Relaxed structures: Rb2NaP

Films of Rb2NaP with (10-10) faces were cut to different thicknesses. Each has the bulk's composition, and bare surfaces. Indices refer to the conventional cell of the ordered crystal (P63/mmc). The in-plane lattice was held at the bulk's, and all atoms relaxed.

Rb2NaP (P63/mmc), relaxed in r2SCAN (our DFT code):
{"group": "P6_3/mmc", "cell": {"a": 5.301, "c": 11.137}, "sites": [["Na", "2b", 0, 0, 0.25], ["P", "2c", "1/3", "2/3", 0.25], ["Rb", "4f", "1/3", "2/3", 0.5881]]}

Rb2NaP (P63/mmc), relaxed in BLYP (SIESTA):
{"group": "P6_3/mmc", "cell": {"a": 5.378, "c": 11.916}, "sites": [["Na", "2b", 0, 0, 0.25], ["P", "2c", "1/3", "2/3", 0.25], ["Rb", "4f", "1/3", "2/3", 0.5942]]}

The (10-10) surface of Rb2NaP (P63/mmc), 4.6 Å film, relaxed in r2SCAN (our DFT code):
8
Lattice="5.3014 0 0 0 11.1367 0 0 0 16.037" pbc="T T F"
Rb 0 0 6.115
Rb 0 5.568 6.115
P 0 2.784 8.019
Na 2.651 2.784 8.019
P 0 8.353 8.018
Na 2.651 8.353 8.018
Rb 0 0 9.922
Rb 0 5.568 9.922

The (10-10) surface of Rb2NaP (P63/mmc), 4.6 Å film, relaxed in PBEsol (our DFT code):
8
Lattice="5.2613 0 0 0 10.9998 0 0 0 16.037" pbc="T T F"
Rb 0 0 6.136
Rb 0 5.5 6.136
P 0 2.75 8.019
Na 2.631 2.75 8.019
P 0 8.25 8.018
Na 2.631 8.25 8.018
Rb 0 0 9.901
Rb 0 5.5 9.901

The (10-10) surface of Rb2NaP (P63/mmc), 4.6 Å film, relaxed in BLYP (SIESTA):
8
Lattice="5.3837 0 0 0 11.8717 0 0 0 16.037" pbc="T T F"
Rb 0 0 6.136
Rb 0 5.936 6.136
P 0 2.968 8.018
Na 2.692 2.968 8.018
P 0 8.904 8.018
Na 2.692 8.904 8.018
Rb 0 0 9.901
Rb 0 5.936 9.901

The (10-10) surface of Rb2NaP (P63/mmc), 9.1 Å film, relaxed in r2SCAN (our DFT code):
16
Lattice="5.3014 0 0 0 11.1367 0 0 0 20.5925" pbc="T T F"
Rb 0 5.938 5.871
Rb 0 10.767 5.871
Na 2.651 2.784 6.489
P 0 2.784 6.725
Na 2.651 8.353 7.928
P 0 8.353 8.627
Rb 0 0.988 9.49
Rb 0 4.581 9.49
Rb 2.651 6.556 11.102
Rb 2.651 10.149 11.102
P 2.651 2.784 11.965
Na 0 2.784 12.665
P 2.651 8.353 13.868
Na 0 8.353 14.104
Rb 2.651 0.37 14.721
Rb 2.651 5.198 14.721

The (10-10) surface of Rb2NaP (P63/mmc), 9.1 Å film, relaxed in PBEsol (our DFT code):
16
Lattice="5.2613 0 0 0 10.9998 0 0 0 20.5925" pbc="T T F"
Rb 0 5.878 5.934
Rb 0 10.622 5.934
Na 2.631 2.75 6.543
P 0 2.75 6.768
Na 2.631 8.25 7.932
P 0 8.25 8.68
Rb 0 0.969 9.488
Rb 0 4.531 9.488
Rb 2.631 6.469 11.104
Rb 2.631 10.03 11.104
P 2.631 2.75 11.913
Na 0 2.75 12.661
P 2.631 8.25 13.824
Na 0 8.25 14.049
Rb 2.631 0.378 14.659
Rb 2.631 5.122 14.659

The (10-10) surface of Rb2NaP (P63/mmc), 9.1 Å film, relaxed in BLYP (SIESTA):
16
Lattice="5.3837 0 0 0 11.8717 0 0 0 20.5925" pbc="T T F"
Rb 0 6.261 5.984
Rb 0 11.546 5.984
Na 2.692 2.968 6.643
P 0 2.968 6.809
Na 2.692 8.904 7.722
P 0 8.904 8.532
Rb 0 1.174 9.646
Rb 0 4.762 9.646
Rb 2.692 7.11 10.947
Rb 2.692 10.698 10.947
P 2.692 2.968 12.06
Na 0 2.968 12.87
P 2.692 8.904 13.783
Na 0 8.904 13.95
Rb 2.692 0.325 14.609
Rb 2.692 5.611 14.609

The (10-10) surface of Rb2NaP (P63/mmc), 13.7 Å film, relaxed in r2SCAN (our DFT code):
24
Lattice="5.3014 0 0 0 11.1367 0 0 0 25.148" pbc="T T F"
Rb 0 5.93 5.795
Rb 0 10.775 5.795
Na 2.651 2.784 6.433
P 0 2.784 6.508
Na 2.651 8.353 7.965
P 0 8.353 8.862
Rb 0 1.083 9.375
Rb 0 4.486 9.375
Rb 2.651 6.439 10.867
Rb 2.651 10.266 10.867
P 2.651 2.784 11.412
Na 0 2.784 12.586
Na 0 8.353 12.562
P 2.651 8.353 13.736
Rb 2.651 0.87 14.281
Rb 2.651 4.698 14.281
Rb 0 6.651 15.773
Rb 0 10.054 15.773
P 0 2.784 16.286
Na 2.651 2.784 17.182
P 0 8.353 18.64
Na 2.651 8.353 18.715
Rb 0 0.362 19.353
Rb 0 5.206 19.353

The (10-10) surface of Rb2NaP (P63/mmc), 13.7 Å film, relaxed in PBEsol (our DFT code):
24
Lattice="5.2613 0 0 0 10.9998 0 0 0 25.148" pbc="T T F"
Rb 0 5.857 5.873
Rb 0 10.642 5.873
Na 2.631 2.75 6.525
P 0 2.75 6.603
Na 2.631 8.25 8
P 0 8.25 8.983
Rb 0 1.056 9.414
Rb 0 4.444 9.414
Rb 2.631 6.372 10.908
Rb 2.631 10.128 10.908
P 2.631 2.75 11.395
Na 0 8.25 12.538
Na 0 2.75 12.61
P 2.631 8.25 13.753
Rb 2.631 0.872 14.24
Rb 2.631 4.628 14.24
Rb 0 6.556 15.734
Rb 0 9.944 15.734
P 0 2.75 16.164
Na 2.631 2.75 17.148
P 0 8.25 18.545
Na 2.631 8.25 18.623
Rb 0 0.357 19.275
Rb 0 5.143 19.275

The (10-10) surface of Rb2NaP (P63/mmc), 13.7 Å film, relaxed in BLYP (SIESTA):
24
Lattice="5.3837 0 0 0 11.8717 0 0 0 25.148" pbc="T T F"
Rb 0 6.285 5.625
Rb 0 11.522 5.625
Na 2.692 2.968 6.14
P 0 2.968 6.275
Na 2.692 8.904 7.657
P 0 8.904 8.482
Rb 0 1.187 9.16
Rb 0 4.749 9.16
Rb 2.692 6.976 10.822
Rb 2.692 10.832 10.822
P 2.692 2.968 11.36
Na 0 2.968 12.321
Na 0 8.904 12.827
P 2.692 8.904 13.788
Rb 2.692 1.04 14.326
Rb 2.692 4.896 14.326
Rb 0 7.123 15.988
Rb 0 10.685 15.988
P 0 2.968 16.666
Na 2.692 2.968 17.491
P 0 8.904 18.873
Na 2.692 8.904 19.008
Rb 0 0.35 19.523
Rb 0 5.586 19.523

The (10-10) surface of Rb2NaP (P63/mmc), 18.2 Å film, relaxed in r2SCAN (our DFT code):
32
Lattice="5.3014 0 0 0 11.1367 0 0 0 29.7035" pbc="T T F"
Rb 0 5.892 5.73
Rb 0 10.813 5.73
P 0 2.784 6.489
Na 2.651 2.784 6.632
Na 2.651 8.353 8.104
P 0 8.353 9.118
Rb 0 1.078 9.375
Rb 0 4.491 9.375
Rb 2.651 6.407 10.953
Rb 2.651 10.298 10.953
P 2.651 2.784 11.284
Na 0 8.353 12.398
Na 0 2.784 12.614
P 2.651 8.353 13.865
Rb 2.651 0.996 14.226
Rb 2.651 4.573 14.226
Rb 0 6.564 15.478
Rb 0 10.141 15.478
P 0 2.784 15.838
Na 2.651 8.353 17.089
Na 2.651 2.784 17.305
P 0 8.353 18.419
Rb 0 0.838 18.751
Rb 0 4.73 18.751
Rb 2.651 6.646 20.328
Rb 2.651 10.059 20.328
P 2.651 2.784 20.586
Na 0 2.784 21.599
Na 0 8.353 23.072
P 2.651 8.353 23.215
Rb 2.651 0.323 23.974
Rb 2.651 5.245 23.974

The (10-10) surface of Rb2NaP (P63/mmc), 18.2 Å film, relaxed in PBEsol (our DFT code):
32
Lattice="5.2613 0 0 0 10.9998 0 0 0 29.7035" pbc="T T F"
Rb 0 5.722 5.743
Rb 0 10.778 5.743
P 0 2.75 6.68
Na 2.631 2.75 7.252
Na 2.631 8.25 8.148
P 0 8.25 9.283
Rb 0 1.01 9.48
Rb 0 4.49 9.48
Rb 2.631 6.369 11.015
Rb 2.631 10.131 11.015
P 2.631 2.75 11.237
Na 0 8.25 12.472
Na 0 2.75 12.611
P 2.631 8.25 13.946
Rb 2.631 0.98 14.183
Rb 2.631 4.52 14.183
Rb 0 6.48 15.52
Rb 0 10.02 15.52
P 0 2.75 15.758
Na 2.631 8.25 17.092
Na 2.631 2.75 17.231
P 0 8.25 18.467
Rb 0 0.869 18.688
Rb 0 4.631 18.688
Rb 2.631 6.51 20.223
Rb 2.631 9.99 20.223
P 2.631 2.75 20.421
Na 0 2.75 21.556
Na 0 8.25 22.451
P 2.631 8.25 23.024
Rb 2.631 0.222 23.961
Rb 2.631 5.278 23.961

The (10-10) surface of Rb2NaP (P63/mmc), 18.2 Å film, relaxed in BLYP (SIESTA):
32
Lattice="5.3837 0 0 0 11.8717 0 0 0 29.7035" pbc="T T F"
Rb 0 6.226 5.772
Rb 0 11.582 5.772
Na 2.692 2.968 6.322
P 0 2.968 6.382
Na 2.692 8.904 7.942
P 0 8.904 8.932
Rb 0 1.238 9.338
Rb 0 4.697 9.338
Rb 2.692 6.886 10.894
Rb 2.692 10.921 10.894
P 2.692 2.968 11.297
Na 0 8.904 12.321
Na 0 2.968 12.616
P 2.692 8.904 13.789
Rb 2.692 1.137 14.267
Rb 2.692 4.798 14.267
Rb 0 7.073 15.437
Rb 0 10.734 15.437
P 0 2.968 15.915
Na 2.692 8.904 17.088
Na 2.692 2.968 17.382
P 0 8.904 18.406
Rb 0 0.95 18.809
Rb 0 4.986 18.809
Rb 2.692 7.174 20.365
Rb 2.692 10.633 20.365
P 2.692 2.968 20.772
Na 0 2.968 21.762
P 2.692 8.904 23.321
Na 0 8.904 23.382
Rb 2.692 0.29 23.932
Rb 2.692 5.646 23.932
